Relaxed structures from a DFT study of these cases:
- the reaction Zr(CF3COO)* + CF3COOH(g) → Zr(CF3COO)2* + H* (on O) at a top Zr atom (originally bonded to 6 O) on bare monoclinic ZrO2(-111)
- a top Zr atom (originally bonded to 6 O) carrying 1 CF3COO (the surface has 1 H on its O atoms) on bare monoclinic ZrO2(-111)
- a top Zr atom (originally bonded to 6 O) carrying 2 CF3COO (the surface has 2 H on its O atoms) on bare monoclinic ZrO2(-111)

They can include metastable forms and reference structures, such as a clean host or a free molecule. Learned potentials proposed many of the starting structures, and made any amorphous part.

A slab (C4F6H2O76Zr36), relaxed in r2SCAN+rVV10 with the first 36 atoms held:
124
Lattice="11.9703 0 0 -4.9808 11.1149 0 0 0 27.5" pbc="T T F"
O 8.003 3.232 6
O 2.352 6.937 6
O -3.298 10.642 6
O 10.682 0.442 6.446
O 5.031 4.147 6.446
O -0.619 7.852 6.446
O 4.436 0.532 6.537
O -1.214 4.237 6.537
O 5.106 7.942 6.537
O 8.232 0.659 6.926
Zr 9.528 2.347 6.899
O 2.582 4.364 6.926
Zr 3.877 6.052 6.899
O -3.069 8.069 6.926
Zr -1.773 9.757 6.899
O 1.8 2.027 7.142
O 8.12 5.732 7.142
O 2.47 9.437 7.142
Zr 3.832 2.599 7.155
Zr -1.819 6.304 7.155
Zr 4.501 10.009 7.155
Zr 6.307 0.128 7.431
Zr 0.589 0.353 7.428
Zr 0.657 3.833 7.431
Zr 6.909 4.058 7.428
Zr 6.976 7.538 7.431
Zr 1.258 7.763 7.428
O 5.876 2.143 7.948
O 0.226 5.848 7.948
O 6.546 9.553 7.948
O -0.562 2.257 8.149
O 5.758 5.962 8.149
O 0.108 9.667 8.149
O 8.593 3.098 8.498
O 2.943 6.803 8.498
O -2.708 10.508 8.498
O 3.768 2.953 9.13
O -1.89 6.625 9.142
O 4.438 10.358 9.141
O 6.694 0.201 9.51
O 1.031 3.918 9.524
O 7.369 7.61 9.516
O 0.248 0.315 9.747
O 6.566 4.012 9.73
O 0.917 7.716 9.727
Zr 6.212 9.485 10.044
Zr 5.558 2.064 10.055
Zr -0.124 5.78 10.075
O 4.26 0.478 10.223
O 4.932 7.883 10.222
O -1.394 4.161 10.287
Zr 6.045 5.999 10.281
Zr 0.398 9.696 10.286
Zr -0.284 2.31 10.356
Zr 8.609 3.545 10.512
Zr 2.964 7.318 10.501
Zr -2.681 11.009 10.486
O 9.739 1.706 10.576
O 4.096 5.443 10.576
O -1.576 9.142 10.552
Zr 2.807 3.857 10.733
Zr 8.436 0.132 10.779
Zr -2.82 7.543 10.768
O 1.786 1.896 11.08
O 8.104 5.552 11.099
O 2.455 9.299 11.079
O 7.302 1.971 11.293
O 1.667 5.695 11.289
O -3.998 9.395 11.288
O 4.564 2.999 11.619
O -1.068 6.709 11.653
O 5.24 10.357 11.663
O 6.083 6.476 12.336
O 0.373 10.11 12.307
O -0.267 2.691 12.433
O 3.285 7.327 12.64
O -2.4 11.07 12.627
O 8.891 3.575 12.687
O 8.094 0.041 12.879
O 2.476 3.737 12.851
O -3.213 7.454 12.852
Zr 7.815 5.442 13.24
Zr 1.494 1.753 13.259
Zr 2.014 5.744 13.383
Zr 2.085 9.246 13.373
Zr -3.627 9.45 13.368
Zr 7.709 2.024 13.536
O 5.685 1.501 13.613
Zr 4.516 3.273 13.599
O 0.927 7.546 13.62
Zr 5.204 10.683 13.641
O 0.265 0.124 13.706
O 6.528 3.876 13.69
O 0.108 5.145 13.722
Zr -1.129 7.057 13.728
Zr 5.036 7.264 13.837
O 6.438 8.859 13.88
Zr -0.521 10.963 13.89
Zr -1.296 3.594 14.063
O -2.345 5.47 14.143
O 9.735 1.529 14.156
O 3.966 5.378 14.237
O -1.768 9.101 14.245
O 3.979 9.114 14.339
O 3.291 1.745 14.367
O 1.007 10.1 14.79
O 0.44 2.588 14.905
O 6.685 6.341 14.913
O 8.765 3.54 15.565
H 6.541 5.693 15.611
O 7.343 1.843 15.751
H 0.735 2.865 15.775
O -0.696 6.753 15.879
C 7.998 2.799 16.217
O -0.716 4.507 16.199
F 2 5.836 16.209
C -0.312 5.666 16.371
C 1 5.8 17.177
C 7.743 3.209 17.681
F 6.893 4.269 17.658
F 1.106 6.909 17.884
F 1.27 4.757 17.952
F 8.86 3.595 18.29
F 7.172 2.244 18.392

A slab (C4F6H2O76Zr36), relaxed in r2SCAN+rVV10 with the first 36 atoms held:
124
Lattice="11.9703 0 0 -4.9808 11.1149 0 0 0 27.5" pbc="T T F"
O 8.003 3.232 6
O 2.352 6.937 6
O -3.298 10.642 6
O 10.682 0.442 6.446
O 5.031 4.147 6.446
O -0.619 7.852 6.446
O 4.436 0.532 6.537
O -1.214 4.237 6.537
O 5.106 7.942 6.537
O 8.232 0.659 6.926
Zr 9.528 2.347 6.899
O 2.582 4.364 6.926
Zr 3.877 6.052 6.899
O -3.069 8.069 6.926
Zr -1.773 9.757 6.899
O 1.8 2.027 7.142
O 8.12 5.732 7.142
O 2.47 9.437 7.142
Zr 3.832 2.599 7.155
Zr -1.819 6.304 7.155
Zr 4.501 10.009 7.155
Zr 6.307 0.128 7.431
Zr 0.589 0.353 7.428
Zr 0.657 3.833 7.431
Zr 6.909 4.058 7.428
Zr 6.976 7.538 7.431
Zr 1.258 7.763 7.428
O 5.876 2.143 7.948
O 0.226 5.848 7.948
O 6.546 9.553 7.948
O -0.562 2.257 8.149
O 5.758 5.962 8.149
O 0.108 9.667 8.149
O 8.593 3.098 8.498
O 2.943 6.803 8.498
O -2.708 10.508 8.498
O 3.768 2.953 9.13
O -1.89 6.625 9.142
O 4.438 10.357 9.141
O 6.694 0.201 9.509
O 1.031 3.918 9.524
O 7.369 7.61 9.516
O 0.248 0.315 9.746
O 6.566 4.011 9.73
O 0.916 7.716 9.727
Zr 6.212 9.485 10.044
Zr 5.558 2.064 10.055
Zr -0.123 5.78 10.076
O 4.26 0.477 10.223
O 4.932 7.883 10.222
O -1.394 4.161 10.288
Zr 6.045 5.999 10.281
Zr 0.398 9.695 10.286
Zr -0.284 2.31 10.355
Zr 8.609 3.545 10.512
Zr 2.964 7.317 10.501
Zr -2.681 11.009 10.486
O 9.74 1.706 10.576
O 4.097 5.444 10.576
O -1.576 9.142 10.552
Zr 2.807 3.858 10.733
Zr 8.436 0.131 10.778
Zr -2.82 7.543 10.768
O 1.786 1.896 11.079
O 8.105 5.551 11.1
O 2.455 9.299 11.079
O 7.302 1.97 11.291
O 1.668 5.695 11.29
O -3.998 9.395 11.288
O 4.562 2.999 11.618
O -1.067 6.71 11.654
O 5.24 10.358 11.663
O 6.085 6.478 12.334
O 0.372 10.109 12.307
O -0.269 2.689 12.434
O 3.285 7.327 12.64
O -2.4 11.07 12.627
O 8.891 3.573 12.688
O 8.095 0.04 12.879
O 2.474 3.736 12.851
O -3.212 7.454 12.853
Zr 7.815 5.441 13.241
Zr 1.495 1.753 13.259
Zr 2.015 5.743 13.385
Zr 2.085 9.246 13.373
Zr -3.626 9.45 13.369
Zr 7.708 2.022 13.535
O 5.685 1.5 13.608
Zr 4.516 3.274 13.598
O 0.927 7.546 13.62
Zr 5.205 10.684 13.642
O 0.265 0.124 13.705
O 6.529 3.875 13.687
O 0.109 5.143 13.721
Zr -1.128 7.057 13.728
Zr 5.037 7.264 13.835
O 6.439 8.859 13.881
Zr -0.521 10.964 13.889
Zr -1.297 3.591 14.061
O -2.343 5.47 14.139
O 9.732 1.53 14.161
O 3.971 5.376 14.23
O -1.767 9.101 14.246
O 3.98 9.115 14.339
O 3.291 1.747 14.369
O 1.009 10.103 14.788
O 0.439 2.585 14.904
O 6.682 6.338 14.912
O 8.754 3.56 15.572
H 6.529 5.685 15.603
O 7.326 1.863 15.747
H 0.737 2.859 15.775
O -0.691 6.745 15.88
C 7.961 2.836 16.209
O -0.717 4.499 16.2
F 2.007 5.833 16.155
C -0.303 5.656 16.363
C 1.025 5.784 17.143
F 6.685 4.27 17.54
C 7.624 3.289 17.644
F 1.316 4.732 17.899
F 1.145 6.886 17.86
F 8.68 3.801 18.268
F 7.112 2.315 18.385

A slab (C4F6H2O76Zr36), relaxed in r2SCAN+rVV10 with the first 36 atoms held:
124
Lattice="11.9703 0 0 -4.9808 11.1149 0 0 0 27.5" pbc="T T F"
O 8.003 3.232 6
O 2.352 6.937 6
O -3.298 10.642 6
O 10.682 0.442 6.446
O 5.031 4.147 6.446
O -0.619 7.852 6.446
O 4.436 0.532 6.537
O -1.214 4.237 6.537
O 5.106 7.942 6.537
O 8.232 0.659 6.926
Zr 9.528 2.347 6.899
O 2.582 4.364 6.926
Zr 3.877 6.052 6.899
O -3.069 8.069 6.926
Zr -1.773 9.757 6.899
O 1.8 2.027 7.142
O 8.12 5.732 7.142
O 2.47 9.437 7.142
Zr 3.832 2.599 7.155
Zr -1.819 6.304 7.155
Zr 4.501 10.009 7.155
Zr 6.307 0.128 7.431
Zr 0.589 0.353 7.428
Zr 0.657 3.833 7.431
Zr 6.909 4.058 7.428
Zr 6.976 7.538 7.431
Zr 1.258 7.763 7.428
O 5.876 2.143 7.948
O 0.226 5.848 7.948
O 6.546 9.553 7.948
O -0.562 2.257 8.149
O 5.758 5.962 8.149
O 0.108 9.667 8.149
O 8.593 3.098 8.498
O 2.943 6.803 8.498
O -2.708 10.508 8.498
O 3.771 2.958 9.129
O -1.889 6.631 9.14
O 4.438 10.359 9.143
O 6.697 0.203 9.511
O 1.032 3.919 9.522
O 7.368 7.612 9.515
O 0.247 0.315 9.746
O 6.565 4.01 9.733
O 0.916 7.718 9.728
Zr 6.21 9.487 10.042
Zr 5.559 2.064 10.056
Zr -0.123 5.78 10.074
O 4.259 0.477 10.209
O 4.931 7.881 10.217
O -1.396 4.163 10.276
Zr 6.044 6 10.281
Zr 0.399 9.699 10.286
Zr -0.284 2.312 10.353
Zr 8.609 3.544 10.513
Zr 2.964 7.32 10.502
Zr -2.679 11.012 10.485
O 9.741 1.704 10.578
O 4.098 5.441 10.583
O -1.573 9.144 10.561
Zr 2.807 3.857 10.731
Zr 8.435 0.133 10.787
Zr -2.822 7.545 10.764
O 1.788 1.897 11.075
O 8.103 5.556 11.094
O 2.454 9.302 11.081
O 7.301 1.971 11.3
O 1.666 5.697 11.286
O -3.999 9.396 11.286
O 4.55 2.976 11.622
O -1.074 6.704 11.653
O 5.239 10.343 11.671
O 6.08 6.488 12.34
O 0.381 10.139 12.305
O -0.256 2.709 12.424
O 3.283 7.332 12.637
O -2.389 11.075 12.624
O 8.913 3.58 12.675
O 8.096 0.048 12.89
O 2.473 3.745 12.85
O -3.211 7.46 12.85
Zr 7.818 5.437 13.232
Zr 1.501 1.761 13.253
Zr 2.014 5.752 13.378
Zr 2.088 9.253 13.372
Zr -3.622 9.458 13.361
Zr 7.711 2.042 13.548
Zr 4.514 3.287 13.6
O 6.52 3.883 13.605
O 0.921 7.554 13.605
Zr 5.212 10.687 13.646
O 0.269 0.132 13.678
O 5.695 1.517 13.665
O 0.1 5.158 13.721
Zr -1.131 7.06 13.722
Zr 5.041 7.263 13.847
Zr -0.517 10.972 13.893
Zr -1.291 3.601 14.049
O 6.463 8.869 13.962
O 9.763 1.526 14.135
O 3.97 5.386 14.218
O -2.359 5.482 14.161
O -1.774 9.106 14.251
O 3.986 9.105 14.333
O 3.289 1.751 14.366
O 1.001 10.089 14.791
O 0.443 2.597 14.896
O 6.687 6.296 14.912
O 8.719 3.459 15.455
H 7.191 6.793 15.562
O 7.435 1.701 15.792
H 0.722 2.837 15.783
O -0.7 6.751 15.884
F 1.991 5.819 16.146
C 8.183 2.606 16.207
O -0.754 4.504 16.202
C -0.322 5.655 16.361
C 1.012 5.766 17.135
C 8.524 2.67 17.708
F 9.704 2.051 17.899
F 1.295 4.705 17.88
F 1.141 6.859 17.863
F 8.643 3.932 18.125
F 7.605 2.06 18.452

A slab (C4F6H2O76Zr36), relaxed in r2SCAN+rVV10 with the first 36 atoms held:
124
Lattice="11.9703 0 0 -4.9808 11.1149 0 0 0 27.5" pbc="T T F"
O 8.003 3.232 6
O 2.352 6.937 6
O -3.298 10.642 6
O 10.682 0.442 6.446
O 5.031 4.147 6.446
O -0.619 7.852 6.446
O 4.436 0.532 6.537
O -1.214 4.237 6.537
O 5.106 7.942 6.537
O 8.232 0.659 6.926
Zr 9.528 2.347 6.899
O 2.582 4.364 6.926
Zr 3.877 6.052 6.899
O -3.069 8.069 6.926
Zr -1.773 9.757 6.899
O 1.8 2.027 7.142
O 8.12 5.732 7.142
O 2.47 9.437 7.142
Zr 3.832 2.599 7.155
Zr -1.819 6.304 7.155
Zr 4.501 10.009 7.155
Zr 6.307 0.128 7.431
Zr 0.589 0.353 7.428
Zr 0.657 3.833 7.431
Zr 6.909 4.058 7.428
Zr 6.976 7.538 7.431
Zr 1.258 7.763 7.428
O 5.876 2.143 7.948
O 0.226 5.848 7.948
O 6.546 9.553 7.948
O -0.562 2.257 8.149
O 5.758 5.962 8.149
O 0.108 9.667 8.149
O 8.593 3.098 8.498
O 2.943 6.803 8.498
O -2.708 10.508 8.498
O 3.771 2.951 9.128
O -1.892 6.626 9.144
O 4.437 10.359 9.143
O 6.696 0.202 9.51
O 1.029 3.916 9.523
O 7.37 7.611 9.517
O 0.247 0.313 9.748
O 6.566 4.011 9.732
O 0.917 7.719 9.726
Zr 6.212 9.487 10.044
Zr 5.561 2.062 10.056
Zr -0.129 5.78 10.074
O 4.261 0.475 10.224
O 4.933 7.884 10.218
O -1.396 4.162 10.289
Zr 6.045 6 10.281
Zr 0.399 9.697 10.287
Zr -0.284 2.309 10.354
Zr 8.607 3.544 10.515
Zr 2.966 7.324 10.495
Zr -2.68 11.005 10.486
O 9.739 1.708 10.578
O 4.095 5.443 10.576
O -1.575 9.14 10.553
Zr 2.809 3.853 10.724
Zr 8.435 0.135 10.787
Zr -2.819 7.541 10.775
O 1.791 1.891 11.073
O 8.1 5.555 11.102
O 2.454 9.304 11.083
O 7.299 1.971 11.298
O 1.668 5.697 11.273
O -3.998 9.391 11.292
O 4.563 2.991 11.618
O -1.065 6.707 11.663
O 5.239 10.359 11.666
O 6.069 6.471 12.339
O 0.372 10.108 12.312
O -0.256 2.691 12.427
O 3.282 7.332 12.629
O -2.4 11.064 12.627
O 8.883 3.583 12.687
O 2.481 3.736 12.84
O 8.096 0.05 12.89
O -3.217 7.447 12.86
Zr 7.809 5.443 13.241
Zr 1.493 1.748 13.254
Zr 2.01 5.746 13.351
Zr 2.083 9.251 13.379
Zr -3.626 9.444 13.373
O 5.681 1.506 13.626
Zr 7.705 2.038 13.556
Zr 4.506 3.267 13.597
Zr 5.205 10.689 13.645
O 0.268 0.12 13.711
O 6.505 3.884 13.687
O 0.11 5.144 13.716
O 0.934 7.542 13.662
Zr -1.121 7.039 13.75
Zr 5.025 7.272 13.839
O 6.435 8.854 13.882
Zr -0.526 10.958 13.895
Zr -1.288 3.598 14.062
O 9.754 1.539 14.152
O -2.357 5.465 14.162
O -1.766 9.095 14.25
O 3.91 5.399 14.28
O 3.976 9.117 14.338
O 3.285 1.742 14.367
O 1.002 10.1 14.793
O 0.458 2.601 14.894
O 6.663 6.335 14.917
O 8.642 3.482 15.505
H 6.474 5.645 15.561
O 7.385 1.686 15.769
H 0.739 2.813 15.787
O -0.732 6.684 15.904
C 8.045 2.644 16.223
O -0.847 4.434 16.167
C -0.667 5.608 16.545
C 8.077 2.813 17.757
C -0.186 5.774 18.008
F 1.16 5.91 17.983
F 8.725 3.918 18.118
F 6.823 2.89 18.229
F 8.676 1.76 18.322
F -0.7 6.858 18.585
F -0.473 4.714 18.762

A slab (C4F6H2O76Zr36), relaxed in r2SCAN+rVV10 with the first 36 atoms held:
124
Lattice="11.9703 0 0 -4.9808 11.1149 0 0 0 27.5" pbc="T T F"
O 8.003 3.232 6
O 2.352 6.937 6
O -3.298 10.642 6
O 10.682 0.442 6.446
O 5.031 4.147 6.446
O -0.619 7.852 6.446
O 4.436 0.532 6.537
O -1.214 4.237 6.537
O 5.106 7.942 6.537
O 8.232 0.659 6.926
Zr 9.528 2.347 6.899
O 2.582 4.364 6.926
Zr 3.877 6.052 6.899
O -3.069 8.069 6.926
Zr -1.773 9.757 6.899
O 1.8 2.027 7.142
O 8.12 5.732 7.142
O 2.47 9.437 7.142
Zr 3.832 2.599 7.155
Zr -1.819 6.304 7.155
Zr 4.501 10.009 7.155
Zr 6.307 0.128 7.431
Zr 0.589 0.353 7.428
Zr 0.657 3.833 7.431
Zr 6.909 4.058 7.428
Zr 6.976 7.538 7.431
Zr 1.258 7.763 7.428
O 5.876 2.143 7.948
O 0.226 5.848 7.948
O 6.546 9.553 7.948
O -0.562 2.257 8.149
O 5.758 5.962 8.149
O 0.108 9.667 8.149
O 8.593 3.098 8.498
O 2.943 6.803 8.498
O -2.708 10.508 8.498
O 3.772 2.968 9.133
O -1.879 6.654 9.124
O 4.441 10.378 9.141
O 6.705 0.216 9.518
O 1.04 3.909 9.519
O 7.359 7.629 9.507
O 0.254 0.326 9.73
O 6.561 4.014 9.736
O 0.907 7.718 9.743
Zr 5.548 2.076 10.049
Zr 6.198 9.488 10.037
Zr -0.086 5.769 10.06
O 4.264 0.462 10.175
O -1.391 4.162 10.242
O 4.917 7.889 10.2
Zr -0.291 2.303 10.321
Zr 6.028 6.022 10.307
Zr 0.419 9.708 10.312
Zr 8.605 3.575 10.493
Zr 2.941 7.309 10.53
Zr -2.662 11.007 10.472
O 9.737 1.73 10.6
O 4.105 5.431 10.599
O -1.543 9.133 10.615
Zr -2.848 7.559 10.712
Zr 8.428 0.132 10.798
Zr 2.799 3.883 10.764
O 1.804 1.887 11.067
O 8.089 5.588 11.068
O 2.467 9.301 11.09
O 7.31 1.995 11.315
O 1.651 5.685 11.308
O -3.996 9.422 11.277
O 4.518 2.896 11.636
O -1.162 6.6 11.61
O 5.267 10.398 11.648
O 6.101 6.595 12.344
O 0.466 10.28 12.324
O -0.205 2.723 12.414
O 3.319 7.319 12.62
O -2.35 11.073 12.612
O 8.969 3.675 12.662
O -3.193 7.487 12.81
O 8.103 0.074 12.892
O 2.463 3.764 12.875
Zr 1.591 1.753 13.187
Zr 7.787 5.526 13.217
O 0.802 7.599 13.288
O 6.546 3.915 13.363
Zr -3.608 9.474 13.364
Zr 7.725 2.075 13.485
Zr 2.131 9.187 13.458
Zr 4.556 3.314 13.596
Zr 2.051 5.784 13.576
Zr -1.147 7.06 13.563
Zr 5.262 10.762 13.608
O 0.331 0.212 13.746
Zr -1.301 3.654 13.894
O 0.047 5.253 13.858
Zr 4.978 7.305 13.903
O 6.495 8.912 13.907
Zr -0.465 10.967 13.921
O 5.809 1.557 13.964
O 9.751 1.625 14.11
O 4.182 5.272 14.085
O -1.734 9.085 14.235
O -2.395 5.521 14.27
O 4.083 9.256 14.276
O 3.312 1.735 14.35
O 0.995 10.005 14.85
O 6.674 6.341 14.92
O 0.637 2.809 14.991
O 2.745 7.246 15.019
O 7.955 3.074 15.522
O 1.976 4.524 15.588
H 6.505 5.664 15.585
C 1.415 3.449 15.784
O 10.097 3.524 16.048
H 2.554 7.204 15.96
C 8.896 3.326 16.315
F 1.576 1.436 17.055
C 1.639 2.766 17.157
F 2.825 3.095 17.669
C 8.468 3.448 17.795
F 7.586 4.461 17.91
F 0.684 3.169 18.007
F 7.864 2.327 18.201
F 9.493 3.695 18.601

A slab (C4F6H2O76Zr36), relaxed in r2SCAN+rVV10 with the first 36 atoms held:
124
Lattice="11.9703 0 0 -4.9808 11.1149 0 0 0 27.5" pbc="T T F"
O 8.003 3.232 6
O 2.352 6.937 6
O -3.298 10.642 6
O 10.682 0.442 6.446
O 5.031 4.147 6.446
O -0.619 7.852 6.446
O 4.436 0.532 6.537
O -1.214 4.237 6.537
O 5.106 7.942 6.537
O 8.232 0.659 6.926
Zr 9.528 2.347 6.899
O 2.582 4.364 6.926
Zr 3.877 6.052 6.899
O -3.069 8.069 6.926
Zr -1.773 9.757 6.899
O 1.8 2.027 7.142
O 8.12 5.732 7.142
O 2.47 9.437 7.142
Zr 3.832 2.599 7.155
Zr -1.819 6.304 7.155
Zr 4.501 10.009 7.155
Zr 6.307 0.128 7.431
Zr 0.589 0.353 7.428
Zr 0.657 3.833 7.431
Zr 6.909 4.058 7.428
Zr 6.976 7.538 7.431
Zr 1.258 7.763 7.428
O 5.876 2.143 7.948
O 0.226 5.848 7.948
O 6.546 9.553 7.948
O -0.562 2.257 8.149
O 5.758 5.962 8.149
O 0.108 9.667 8.149
O 8.593 3.098 8.498
O 2.943 6.803 8.498
O -2.708 10.508 8.498
O 3.771 2.946 9.138
O -1.888 6.631 9.138
O 4.43 10.364 9.133
O 6.696 0.214 9.512
O 1.037 3.902 9.525
O 7.353 7.601 9.504
O 0.246 0.32 9.73
O 6.567 4.008 9.732
O 0.92 7.71 9.732
Zr 5.543 2.059 10.058
Zr -0.109 5.775 10.058
Zr 6.216 9.481 10.054
O 4.265 0.461 10.236
Zr -0.283 2.289 10.331
O -1.383 4.17 10.306
Zr 6.043 5.994 10.281
O 4.922 7.882 10.253
Zr 0.411 9.702 10.286
Zr 8.605 3.571 10.495
Zr 2.954 7.297 10.518
Zr -2.688 10.959 10.499
O 9.727 1.739 10.565
O 4.085 5.423 10.576
O -1.546 9.132 10.55
Zr 8.437 0.141 10.775
Zr 2.804 3.85 10.754
Zr -2.859 7.583 10.753
O 1.813 1.852 11.084
O 8.118 5.578 11.084
O 2.465 9.289 11.079
O -3.995 9.397 11.245
O 7.305 1.993 11.32
O 1.646 5.675 11.317
O 4.549 2.939 11.65
O -1.064 6.733 11.629
O 5.238 10.443 11.616
O 6.063 6.438 12.306
O 0.434 10.163 12.318
O -0.225 2.622 12.415
O 8.934 3.651 12.687
O 3.226 7.311 12.672
O -2.398 11.008 12.673
O -3.191 7.475 12.834
O 8.088 0.039 12.882
O 2.459 3.71 12.859
Zr 1.553 1.681 13.208
Zr 7.795 5.512 13.247
Zr 2.104 9.222 13.39
Zr 7.705 2.055 13.503
O 6.526 3.928 13.493
Zr 2.018 5.693 13.474
O 6.339 8.875 13.535
Zr 4.539 3.309 13.621
Zr -1.122 7.023 13.606
Zr -3.625 9.419 13.594
Zr 5.205 10.689 13.596
O 0.01 5.143 13.661
O 0.268 0.162 13.793
Zr 5.045 7.291 13.803
O 0.931 7.494 13.783
O 5.765 1.549 13.874
Zr -1.323 3.6 13.885
Zr -0.484 10.932 13.916
O 9.729 1.573 14.074
O 4.04 5.352 14.164
O -1.55 9.037 14.182
O -2.38 5.515 14.298
O 3.302 1.726 14.353
O 3.986 9.131 14.35
O 1.058 10.088 14.815
O 6.726 6.48 14.868
O 0.625 2.805 14.986
H 7.246 7.221 15.282
O 1.855 4.608 15.549
O -3.915 8.764 15.513
O 7.947 2.872 15.583
C 1.367 3.499 15.766
O 10.076 3.452 16.017
H -3.15 8.727 16.094
C 8.907 3.144 16.339
F 1.537 1.525 17.092
C 1.664 2.851 17.142
F 2.902 3.144 17.541
C 8.647 3.099 17.863
F 0.799 3.328 18.045
F 7.362 2.902 18.144
F 9.358 2.097 18.401
F 9.037 4.244 18.433
